Relaxed crystal structures

Fe3O4 (C2/m), relaxed in r2SCAN+U:
{"group": "I2/m", "cell": {"a": 5.108, "b": 2.996, "c": 9.842, "beta": 87.98}, "sites": [["Fe", "2a", 0, 0, 0], ["Fe", "4i", -0.0013, 0, 0.2838], ["O", "4i", 0.3479, 0, 0.3549], ["O", "4i", 0.3032, 0, 0.8667]]}

Fe3O4 (C2/c), relaxed in r2SCAN+U:
{"group": "C2/c", "cell": {"a": 9.825, "b": 5.931, "c": 5.157, "beta": 87.93}, "sites": [["Fe", "4e", 0, 0.1286, 0.25], ["Fe", "8f", 0.2837, 0.1318, 0.2482], ["O", "8f", 0.1401, 0.1093, 0.5751], ["O", "8f", 0.1373, 0.3598, 0.106]]}

Fe3O4 (Cm), relaxed in r2SCAN+U:
{"group": "Im", "cell": {"a": 5.938, "b": 5.977, "c": 8.538, "beta": 90.33}, "sites": [["Fe", "2a", 0, 0, 0], ["Fe", "2a", 0.5117, 0, 0.0022], ["Fe", "4b", 0.2564, 0.2538, 0.7504], ["Fe", "2a", 0.254, 0, 0.3781], ["Fe", "2a", 0.7598, 0, 0.6224], ["O", "2a", -0.0168, 0, 0.241], ["O", "2a", 0.5212, 0, 0.2399], ["O", "4b", 0.2444, 0.2605, 0.5193], ["O", "2a", 0.0182, 0, 0.7574], ["O", "2a", 0.4977, 0, 0.7581], ["O", "4b", 0.7626, 0.2561, 0.4904]]}
